Relaxed crystal structures

NiPt2Zn3Sb3 (P3m1), relaxed in PBE:
{"group": "P3m1", "cell": {"a": 4.357, "c": 10.697}, "sites": [["Ni", "1a", 0, 0, 0], ["Pt", "1c", "2/3", "1/3", 0.3302], ["Pt", "1b", "1/3", "2/3", 0.6733], ["Zn", "1c", "2/3", "1/3", 0.0749], ["Zn", "1b", "1/3", "2/3", 0.4175], ["Zn", "1a", 0, 0, 0.7613], ["Sb", "1a", 0, 0, 0.2385], ["Sb", "1c", "2/3", "1/3", 0.5828], ["Sb", "1b", "1/3", "2/3", 0.9291]]}
